Relaxed structures: La2Ni4P3

One point defect at a time was put into La2Ni4P3: P vacancy (6-fold site); La vacancy; La interstitial. The perfect cell has 36 atoms. Its lattice was held, and the atoms relaxed.

A neutral P vacancy (6-fold site) in La2Ni4P3 (I-4m2), 36-atom cell, relaxed in r2SCAN:
35
Lattice="-7.9624 0 0 0 7.9624 0 1.9906 1.9906 -9.2707" pbc="T T T"
Ni -3.979 2.014 -9.259
Ni -2.007 3.973 -9.254
Ni -3.977 5.955 -9.268
Ni -0.004 2.096 -9.239
Ni -5.954 3.971 -9.245
Ni -0.003 5.858 -9.238
Ni -5.857 7.976 -9.213
Ni -2.099 7.979 -9.219
P 0.004 7.967 -8.397
P -3.98 3.973 -7.931
P 0.003 3.97 -7.92
P -3.981 7.978 -7.914
La -6.006 6.016 -6.884
La -1.956 6.014 -6.913
La -1.953 1.946 -6.842
La -6.005 1.952 -6.843
Ni -3.974 3.973 -5.645
Ni -0.008 3.976 -5.624
Ni -3.985 7.972 -5.628
Ni -0.001 7.975 -5.532
P -4.042 5.966 -4.654
P -3.988 1.996 -4.604
P 0.011 2.003 -4.582
P 0.051 5.966 -4.634
Ni -1.999 5.928 -3.97
Ni -5.965 1.998 -3.562
Ni -1.995 2.002 -3.609
Ni -5.972 5.964 -3.598
La -3.928 4.031 -2.386
La -0.054 4.032 -2.373
La -3.926 7.914 -2.395
La -0.057 7.912 -2.372
P -5.969 1.989 -1.3
P -1.995 1.991 -1.306
P -5.968 5.976 -1.296

A neutral P vacancy (6-fold site) in La2Ni4P3 (I-4m2), 36-atom cell, relaxed in PBEsol:
35
Lattice="-7.8961 0 0 0 7.8961 0 1.974 1.974 -9.1662" pbc="T T T"
Ni -3.951 1.989 -9.165
Ni -1.981 3.941 -9.151
Ni 0.003 2.042 -9.129
Ni -5.914 3.941 -9.146
Ni 0.003 5.851 -9.125
Ni -5.853 7.91 -9.103
Ni -2.047 7.91 -9.103
P 0 7.903 -8.126
P -3.948 3.942 -7.847
P 0.001 3.94 -7.834
P -3.951 7.911 -7.833
La -5.937 1.96 -6.771
La -1.958 1.957 -6.772
La -5.934 5.944 -6.804
La -1.96 5.942 -6.824
Ni -3.936 3.942 -5.561
Ni -0.01 3.942 -5.551
Ni -3.945 7.907 -5.56
Ni -0.007 7.905 -5.622
P 0.007 1.958 -4.555
P -4.006 5.921 -4.588
P 0.056 5.939 -4.601
P -3.956 1.978 -4.546
Ni -1.974 5.853 -3.906
Ni -1.975 1.987 -3.58
Ni -5.925 5.906 -3.559
Ni -5.922 1.987 -3.544
La -0.049 3.993 -2.358
La -3.897 7.853 -2.357
La -0.052 7.852 -2.366
La -3.896 3.995 -2.344
P -5.923 1.975 -1.296
P -1.972 1.974 -1.291
P -5.924 5.926 -1.281
Ni -5.923 3.94 -0.001

A neutral La vacancy in La2Ni4P3 (I-4m2), 36-atom cell, relaxed in r2SCAN:
35
Lattice="-7.9624 0 0 0 7.9624 0 1.9906 1.9906 -9.2707" pbc="T T T"
Ni -3.989 1.99 -9.268
Ni 0.008 1.99 -9.268
Ni -1.99 4.011 -9.25
Ni -1.99 7.936 -9.256
Ni -5.973 7.974 -9.255
Ni -5.972 3.968 -9.25
P -3.94 7.91 -7.95
P -0.041 7.91 -7.951
P -3.94 4.034 -7.947
P -0.04 4.034 -7.947
La -5.972 1.99 -6.862
La -1.99 1.99 -6.87
La -5.972 5.973 -6.867
Ni -3.927 3.983 -5.665
Ni -0.054 3.983 -5.664
Ni -3.927 7.961 -5.667
Ni -0.054 7.96 -5.662
P -3.961 5.975 -4.691
P -0.019 5.97 -4.688
P -3.978 1.988 -4.64
P -0.003 1.993 -4.637
Ni -1.99 5.974 -3.667
Ni -5.972 1.988 -3.608
Ni -1.99 1.988 -3.613
Ni -5.972 5.974 -3.628
La -3.983 3.988 -2.425
La 0.001 3.988 -2.399
La -3.982 7.956 -2.403
La 0.001 7.955 -2.409
P -5.971 1.989 -1.272
P -1.991 1.989 -1.279
P -5.971 5.973 -1.283
P -1.992 5.973 -1.293
Ni -5.942 3.982 -0.003
Ni -2.021 3.981 -0.004

A neutral La vacancy in La2Ni4P3 (I-4m2), 36-atom cell, relaxed in PBEsol:
35
Lattice="-7.8961 0 0 0 7.8961 0 1.974 1.974 -9.1662" pbc="T T T"
Ni -3.953 1.973 -9.164
Ni 0.005 1.973 -9.164
Ni -1.973 7.872 -9.154
Ni -5.923 3.94 -9.141
Ni -1.973 3.975 -9.148
Ni -5.924 7.903 -9.146
P -3.907 4.002 -7.853
P -0.04 4.001 -7.853
P -3.907 7.844 -7.857
P -0.041 7.843 -7.856
La -5.922 1.974 -6.787
La -1.973 1.974 -6.795
La -5.922 5.923 -6.79
Ni -3.887 3.949 -5.594
Ni -0.061 3.949 -5.593
Ni -3.886 7.895 -5.597
Ni -0.061 7.895 -5.592
P -3.947 1.971 -4.586
P 0 1.976 -4.584
P -3.927 5.925 -4.638
P -0.021 5.92 -4.636
Ni -5.922 1.97 -3.57
Ni -1.973 1.97 -3.579
Ni -5.923 5.926 -3.595
Ni -1.973 5.925 -3.621
La -3.95 3.955 -2.393
La 0.001 3.954 -2.369
La -3.949 7.89 -2.372
La 0.001 7.889 -2.377
P -5.923 1.972 -1.264
P -1.974 1.972 -1.273
P -5.922 5.924 -1.278
P -1.974 5.924 -1.286
Ni -5.896 3.949 -0.009
Ni -2 3.949 -0.01

A neutral La interstitial in La2Ni4P3 (I-4m2), 36-atom cell, relaxed in r2SCAN:
37
Lattice="-7.9624 0 0 0 7.9624 0 1.9906 1.9906 -9.2707" pbc="T T T"
Ni 0.001 2.014 -9.26
Ni -3.983 1.985 -9.202
Ni -1.983 3.98 -9.226
Ni 1.985 3.976 -9.25
Ni -3.99 5.983 -9.236
Ni 0.007 5.983 -9.242
Ni -5.974 7.979 -9.228
Ni -1.991 7.991 -9.169
P 0.021 3.944 -7.96
P -4.004 3.936 -7.936
P -4.02 7.964 -7.905
P 0.031 7.969 -7.944
La -1.986 5.918 -6.991
La -5.975 5.905 -6.923
La -5.978 2.002 -6.841
La -1.985 2.028 -6.81
Ni -3.995 3.871 -5.667
Ni 0.014 3.871 -5.678
Ni -4.166 7.881 -5.628
Ni 0.178 7.885 -5.634
P -4.079 5.829 -4.68
P 0.1 5.831 -4.686
P -3.984 1.92 -4.579
P 0.004 1.922 -4.58
Ni -1.988 4.724 -4.505
La -1.99 7.569 -4.067
Ni -5.971 2.011 -3.577
Ni -5.971 5.904 -3.552
Ni -1.991 2.237 -3.542
La -3.971 4.023 -2.354
La -0.007 4.021 -2.364
La -4.193 7.999 -2.194
La 0.219 8.003 -2.197
P -1.988 2.032 -1.291
P -5.969 2.106 -1.246
P -5.97 5.919 -1.217
P -1.994 6.032 -1.224

A neutral La interstitial in La2Ni4P3 (I-4m2), 36-atom cell, relaxed in PBEsol:
37
Lattice="-7.8961 0 0 0 7.8961 0 1.974 1.974 -9.1662" pbc="T T T"
Ni -3.948 1.972 -9.099
Ni -1.967 3.948 -9.116
Ni 1.968 3.942 -9.15
Ni -3.954 5.931 -9.125
Ni 0.005 5.934 -9.143
Ni -5.925 7.913 -9.131
Ni -1.975 7.925 -9.065
P 0.02 3.917 -7.867
P 0.031 7.903 -7.852
P -3.97 3.91 -7.84
P -3.987 7.899 -7.809
La -1.969 5.874 -6.897
La -5.93 1.984 -6.777
La -5.927 5.859 -6.847
La -1.968 2.008 -6.734
Ni -3.988 3.839 -5.595
Ni 0.038 3.84 -5.609
Ni -4.161 7.815 -5.552
Ni 0.203 7.82 -5.564
P -4.034 5.782 -4.617
P 0.089 5.785 -4.624
P -3.945 1.904 -4.529
P -0.001 1.906 -4.53
Ni -1.971 4.666 -4.436
La -1.973 7.508 -4.008
Ni -5.92 2.009 -3.551
Ni -1.975 2.227 -3.507
Ni -5.92 5.853 -3.52
La -3.942 3.987 -2.318
La -0.002 3.985 -2.329
La -4.156 7.929 -2.184
La 0.216 7.931 -2.189
P -1.971 2.008 -1.281
P -5.919 2.08 -1.238
P -5.918 5.872 -1.209
P -1.978 5.977 -1.241
Ni -1.975 0.021 0
